Relaxed surfaces of V2MoO7 (P213)

Miller indices refer to the conventional cell with roughly a = 8.8 Å. A slab's termination, or an adsorbate's site, needn't be the most stable one. Unless it was free, the lattice is the bulk crystal's, which may come from another functional.

A (100) slab (4 Mo, 28 O and 8 V atoms, net moment 8 μB), relaxed in r2SCAN+U with the first 18 atoms held:
40
Lattice="8.7254 0 0 0 8.7254 0 0 0 24.3922" pbc="T T F"
V 4.272 4.453 8.855
O 7.002 7.815 9.283
O 6.001 3.536 9.367
O 8.122 1.638 9.591
O 4.882 6.086 9.675
Mo 7.677 3.314 9.813
V 5.422 7.667 9.823
O 0.827 8.122 10.402
O 3.452 3.844 10.488
O 5.274 8.207 11.403
O 7.899 3.76 11.489
V 3.304 3.304 12.068
Mo 1.049 7.677 12.078
O 3.844 1.723 12.216
O 0.603 6.001 12.3
O 2.725 7.899 12.524
O 1.723 3.452 12.608
V 4.453 0.091 13.036
O 3.516 0.586 6.154
O 0.906 4.859 6.227
Mo 3.295 1.077 7.746
V 1.085 5.427 7.688
O 0.494 7.073 7.747
O 3.849 2.762 7.884
O 2.745 5.267 8.149
O 1.569 0.882 8.172
V 8.723 8.55 8.74
O 4.349 0 8.815
O 0.014 4.374 8.807
O 8.712 0.014 13.082
O 4.38 4.364 13.074
V 0.001 4.186 13.154
O 5.984 0.901 13.735
O 7.16 5.242 13.731
O 4.878 7.123 14.002
Mo 5.43 5.439 14.147
V 7.642 1.064 14.204
O 8.242 2.708 14.151
O 7.818 0.491 15.663
O 5.2 4.95 15.739

A (100) slab with H2O added as an adsorbate (2 H, 4 Mo, 29 O and 8 V atoms, net moment 8 μB), relaxed in r2SCAN+U with the first 12 atoms held:
43
Lattice="8.7254 0 0 0 8.7254 0 0 0 24.3922" pbc="T T F"
O 3.516 0.586 6.154
O 0.906 4.859 6.227
Mo 3.295 1.077 7.746
V 1.085 5.427 7.687
O 0.494 7.073 7.746
O 3.849 2.762 7.884
O 2.745 5.267 8.148
O 1.569 0.882 8.172
V 8.723 8.55 8.739
O 4.349 0 8.815
O 0.014 4.374 8.807
V 4.272 4.453 8.854
O 6.988 7.85 8.915
O 6.026 3.619 9.278
O 8.029 1.617 9.409
O 4.999 6.078 9.546
V 5.494 7.672 9.657
Mo 7.681 3.296 9.782
O 3.534 3.749 10.514
O 0.703 8.192 10.495
O 5.602 8.205 11.263
O 7.922 3.63 11.48
V 3.336 3.363 12.139
Mo 1.252 7.784 12.111
O 2.979 7.996 12.223
O 0.838 6.119 12.408
O 3.948 1.802 12.52
O 1.727 3.487 12.598
V 4.771 0.124 12.777
O 4.264 4.583 13.097
V 0.132 4.426 13.242
O 0.447 0.124 13.347
O 6.424 0.935 13.357
O 7.067 5.371 13.382
O 4.942 7.357 13.968
Mo 5.453 5.625 14.051
V 7.835 1.026 14.244
O 8.267 2.796 14.428
O 0.703 4.94 14.902
H 0.953 5.854 15.075
H 8.517 3.15 15.296
O 7.644 0.361 15.662
O 5.442 5.131 15.657

A (100) slab with H2O added as an adsorbate (2 H, 4 Mo, 29 O and 8 V atoms, net moment 8 μB), relaxed in r2SCAN+U with the first 12 atoms held:
43
Lattice="8.7254 0 0 0 8.7254 0 0 0 24.3922" pbc="T T F"
O 3.516 0.586 6.154
O 0.906 4.859 6.227
Mo 3.295 1.077 7.746
V 1.085 5.427 7.687
O 0.494 7.073 7.746
O 3.849 2.762 7.884
O 2.745 5.267 8.148
O 1.569 0.882 8.172
V 8.723 8.55 8.739
O 4.349 0 8.815
O 0.014 4.374 8.807
V 4.272 4.453 8.854
O 6.998 7.882 9.011
O 6.024 3.594 9.23
O 8.062 1.625 9.449
O 5.014 6.072 9.531
V 5.474 7.675 9.694
Mo 7.671 3.302 9.771
O 3.541 3.78 10.523
O 0.792 8.135 10.455
O 5.479 8.187 11.303
O 7.868 3.69 11.468
V 3.313 3.386 12.143
Mo 1.189 7.775 12.128
O 2.907 7.952 12.374
O 3.808 1.794 12.511
O 0.686 6.132 12.471
O 1.717 3.624 12.618
V 4.717 0.153 12.854
O 4.318 4.559 13.102
O 0.325 0.203 13.211
V 0.015 4.347 13.193
O 6.294 1.018 13.394
O 7.086 5.379 13.607
O 4.924 7.345 14.02
Mo 5.408 5.619 14.134
V 7.799 1.192 14.176
O 8.279 2.865 14.25
O 0.833 5.03 15.055
H 0.425 5.836 15.393
O 7.742 0.565 15.636
H 0.574 4.32 15.66
O 5.27 5.131 15.74

A (100) slab with NH3 added as an adsorbate (3 H, 4 Mo, 1 N, 28 O and 8 V atoms, net moment 8 μB), relaxed in r2SCAN+U with the first 12 atoms held:
44
Lattice="8.7254 0 0 0 8.7254 0 0 0 24.3922" pbc="T T F"
O 3.516 0.586 6.154
O 0.906 4.859 6.227
Mo 3.295 1.077 7.746
V 1.085 5.427 7.687
O 0.494 7.073 7.746
O 3.849 2.762 7.884
O 2.745 5.267 8.148
O 1.569 0.882 8.172
V 8.723 8.55 8.739
O 4.349 0 8.815
O 0.014 4.374 8.807
V 4.272 4.453 8.854
O 7.007 7.94 9.118
O 6.011 3.544 9.153
O 8.092 1.636 9.427
O 5.071 6.048 9.465
Mo 7.648 3.294 9.726
V 5.453 7.669 9.728
O 3.512 3.863 10.497
O 0.766 8.115 10.519
O 5.319 8.089 11.332
O 7.777 3.682 11.44
V 3.294 3.343 12.078
Mo 1.097 7.716 12.201
O 3.779 1.748 12.284
O 0.646 6.045 12.523
O 1.68 3.525 12.578
O 2.792 7.936 12.566
V 4.595 0.129 12.984
V 8.705 4.201 13.074
O 4.316 4.401 13.14
O 0.188 0.081 13.312
O 6.233 1.049 13.275
O 7.11 5.226 13.664
O 4.998 7.192 13.976
Mo 5.428 5.475 14.148
V 7.67 1.18 14.172
O 8.279 2.819 14.216
N 3.986 0.797 14.962
H 3.883 1.804 15.041
H 3.127 0.372 15.298
H 4.733 0.524 15.597
O 7.406 0.646 15.649
O 5.234 5.025 15.766

A (100) slab with NH3 added as an adsorbate (3 H, 4 Mo, 1 N, 28 O and 8 V atoms, net moment 8 μB), relaxed in r2SCAN+U with the first 12 atoms held:
44
Lattice="8.7254 0 0 0 8.7254 0 0 0 24.3922" pbc="T T F"
O 3.516 0.586 6.154
O 0.906 4.859 6.227
Mo 3.295 1.077 7.746
V 1.085 5.427 7.687
O 0.494 7.073 7.746
O 3.849 2.762 7.884
O 2.745 5.267 8.148
O 1.569 0.882 8.172
V 8.723 8.55 8.739
O 4.349 0 8.815
O 0.014 4.374 8.807
V 4.272 4.453 8.854
O 7.012 7.851 9.065
O 6.033 3.632 9.208
O 8.008 1.621 9.355
O 4.993 6.082 9.523
V 5.463 7.67 9.698
Mo 7.668 3.291 9.754
O 3.58 3.733 10.506
O 0.836 8.341 10.468
O 5.445 8.134 11.33
O 7.859 3.579 11.473
O 0.54 6.026 11.983
V 3.35 3.312 12.131
Mo 1.116 7.678 12.059
O 2.824 7.777 12.406
O 3.793 1.685 12.507
O 1.785 3.571 12.61
V 4.607 0.022 12.85
V 0.093 4.472 13.147
O 4.353 4.464 13.118
O 0.21 8.673 13.286
O 6.242 0.897 13.431
O 7.065 5.403 13.608
O 4.846 7.28 14.064
V 7.718 0.986 14.199
Mo 5.403 5.564 14.158
O 8.256 2.752 14.265
N 0.872 5.152 14.71
H 1.817 4.965 15.024
H 8.538 3.071 15.132
H 0.413 5.796 15.344
O 7.604 0.442 15.678
O 5.293 5.044 15.76

A (100) slab with NH3 added as an adsorbate (3 H, 4 Mo, 1 N, 28 O and 8 V atoms, net moment 8 μB), relaxed in r2SCAN+U with the first 12 atoms held:
44
Lattice="8.7254 0 0 0 8.7254 0 0 0 24.3922" pbc="T T F"
O 3.516 0.586 6.154
O 0.906 4.859 6.227
Mo 3.295 1.077 7.746
V 1.085 5.427 7.687
O 0.494 7.073 7.746
O 3.849 2.762 7.884
O 2.745 5.267 8.148
O 1.569 0.882 8.172
V 8.723 8.55 8.739
O 4.349 0 8.815
O 0.014 4.374 8.807
V 4.272 4.453 8.854
O 6.998 7.891 9.003
O 6.037 3.589 9.233
O 8.076 1.635 9.492
O 5.018 6.071 9.523
V 5.476 7.674 9.694
Mo 7.68 3.314 9.782
O 3.53 3.766 10.499
O 0.771 8.086 10.454
O 5.486 8.166 11.304
O 7.872 3.756 11.481
V 3.32 3.349 12.125
Mo 1.179 7.743 12.127
O 2.893 7.932 12.375
O 3.845 1.756 12.484
O 0.684 6.091 12.496
O 1.746 3.536 12.619
V 4.718 0.124 12.868
O 4.29 4.539 13.107
O 0.33 0.162 13.221
V 8.723 4.338 13.193
O 6.299 0.944 13.44
O 7.031 5.346 13.729
O 4.859 7.316 14.041
V 7.811 1.159 14.203
O 8.283 2.824 14.155
Mo 5.348 5.59 14.181
N 0.892 5.054 15.03
H 1.905 5.111 14.993
H 0.533 5.964 15.302
O 7.816 0.588 15.688
H 0.647 4.395 15.762
O 5.102 5.108 15.783

A (100) slab with NH3 added as an adsorbate (3 H, 4 Mo, 1 N, 28 O and 8 V atoms, net moment 8 μB), relaxed in r2SCAN+U with the first 12 atoms held:
44
Lattice="8.7254 0 0 0 8.7254 0 0 0 24.3922" pbc="T T F"
O 3.516 0.586 6.154
O 0.906 4.859 6.227
Mo 3.295 1.077 7.746
V 1.085 5.427 7.687
O 0.494 7.073 7.746
O 3.849 2.762 7.884
O 2.745 5.267 8.148
O 1.569 0.882 8.172
V 8.723 8.55 8.739
O 4.349 0 8.815
O 0.014 4.374 8.807
V 4.272 4.453 8.854
O 7.008 7.937 9.129
O 6.011 3.547 9.169
O 8.089 1.636 9.418
O 5.074 6.048 9.457
Mo 7.652 3.293 9.729
V 5.45 7.667 9.725
O 3.503 3.868 10.495
O 0.759 8.134 10.534
O 5.3 8.075 11.332
O 7.796 3.679 11.442
V 3.303 3.352 12.078
Mo 1.096 7.712 12.211
O 3.783 1.756 12.286
O 0.667 6.032 12.5
O 1.698 3.533 12.601
O 2.784 7.951 12.584
V 4.602 0.14 12.974
V 8.715 4.195 13.082
O 4.341 4.407 13.129
O 6.256 1.069 13.193
O 0.17 0.034 13.351
O 7.132 5.227 13.673
O 5.019 7.197 13.958
Mo 5.445 5.482 14.142
V 7.65 1.171 14.15
O 8.293 2.798 14.208
N 4.11 0.849 14.971
H 3.912 1.843 15.006
H 3.336 0.369 15.418
H 4.941 0.688 15.538
O 7.282 0.671 15.622
O 5.233 5.031 15.757

A (100) slab with NH3 added as an adsorbate (3 H, 4 Mo, 1 N, 28 O and 8 V atoms, net moment 8 μB), relaxed in r2SCAN+U with the first 12 atoms held:
44
Lattice="8.7254 0 0 0 8.7254 0 0 0 24.3922" pbc="T T F"
O 3.516 0.586 6.154
O 0.906 4.859 6.227
Mo 3.295 1.077 7.746
V 1.085 5.427 7.687
O 0.494 7.073 7.746
O 3.849 2.762 7.884
O 2.745 5.267 8.148
O 1.569 0.882 8.172
V 8.723 8.55 8.739
O 4.349 0 8.815
O 0.014 4.374 8.807
V 4.272 4.453 8.854
O 6.996 7.88 9.002
O 6.023 3.596 9.257
O 8.064 1.624 9.46
O 5.012 6.071 9.527
V 5.476 7.673 9.688
Mo 7.677 3.303 9.784
O 3.522 3.784 10.518
O 0.785 8.123 10.455
O 5.489 8.177 11.299
O 7.888 3.692 11.476
V 3.328 3.376 12.137
Mo 1.193 7.761 12.124
O 2.912 7.947 12.369
O 3.827 1.784 12.494
O 0.708 6.115 12.473
O 1.748 3.616 12.666
V 4.723 0.141 12.848
O 4.345 4.555 13.087
O 0.331 0.178 13.219
V 0.048 4.34 13.243
O 6.294 0.988 13.405
O 7.113 5.365 13.667
O 4.919 7.324 14.012
Mo 5.421 5.606 14.139
V 7.803 1.166 14.185
O 8.273 2.831 14.242
N 0.892 5.044 15.103
H 1.905 5.108 15.105
H 0.525 5.945 15.392
O 7.749 0.546 15.651
O 5.199 5.117 15.739
H 0.628 4.364 15.81

A (100) slab with NH3 added as an adsorbate (3 H, 4 Mo, 1 N, 28 O and 8 V atoms, net moment 8 μB), relaxed in r2SCAN+U with the first 12 atoms held:
44
Lattice="8.7254 0 0 0 8.7254 0 0 0 24.3922" pbc="T T F"
O 3.516 0.586 6.154
O 0.906 4.859 6.227
Mo 3.295 1.077 7.746
V 1.085 5.427 7.687
O 0.494 7.073 7.746
O 3.849 2.762 7.884
O 2.745 5.267 8.148
O 1.569 0.882 8.172
V 8.723 8.55 8.739
O 4.349 0 8.815
O 0.014 4.374 8.807
V 4.272 4.453 8.854
O 7.006 7.93 9.109
O 6.01 3.557 9.208
O 8.081 1.634 9.41
O 5.066 6.051 9.459
Mo 7.66 3.293 9.739
V 5.453 7.668 9.718
O 3.482 3.869 10.488
O 0.758 8.144 10.533
O 5.322 8.081 11.327
O 7.844 3.669 11.449
V 3.324 3.372 12.082
Mo 1.113 7.714 12.205
O 3.819 1.776 12.288
O 0.702 6.029 12.483
O 1.736 3.546 12.648
O 2.803 7.966 12.568
V 4.62 0.157 12.952
V 0.011 4.199 13.104
O 4.387 4.448 13.087
O 6.294 1.094 13.154
O 0.185 0.022 13.358
O 7.172 5.254 13.67
O 5.056 7.227 13.952
V 7.662 1.171 14.136
Mo 5.478 5.511 14.124
O 8.31 2.799 14.219
N 4.166 0.822 14.968
H 3.895 1.797 15.042
H 3.46 0.271 15.443
H 5.041 0.708 15.482
O 7.255 0.658 15.594
O 5.245 5.05 15.733

A (100) slab (4 Mo, 28 O and 8 V atoms, net moment 8 μB), relaxed in r2SCAN+U with the first 12 atoms held:
40
Lattice="8.7254 0 0 0 8.7254 0 0 0 24.3922" pbc="T T F"
O 3.516 0.586 6.154
O 0.906 4.859 6.227
Mo 3.295 1.077 7.746
V 1.085 5.427 7.687
O 0.494 7.073 7.746
O 3.849 2.762 7.884
O 2.745 5.267 8.148
O 1.569 0.882 8.172
V 8.723 8.55 8.739
O 4.349 0 8.815
O 0.014 4.374 8.807
V 4.272 4.453 8.854
O 6.992 7.896 9.007
O 6.023 3.577 9.147
O 8.069 1.627 9.453
O 5.026 6.066 9.535
Mo 7.651 3.301 9.738
V 5.472 7.677 9.696
O 3.565 3.783 10.519
O 0.735 8.099 10.49
O 5.46 8.208 11.297
O 7.796 3.733 11.435
V 3.297 3.432 12.143
Mo 1.169 7.821 12.174
O 2.89 8.024 12.371
O 3.793 1.852 12.538
O 1.673 3.665 12.552
O 0.703 6.182 12.612
V 4.722 0.209 12.853
V 8.682 4.342 13.084
O 4.262 4.632 13.097
O 0.327 0.297 13.22
O 6.305 1.094 13.339
O 7.057 5.401 13.55
O 4.933 7.408 14.012
Mo 5.398 5.672 14.115
V 7.787 1.293 14.167
O 8.276 2.982 14.234
O 7.676 0.697 15.625
O 5.266 5.179 15.713
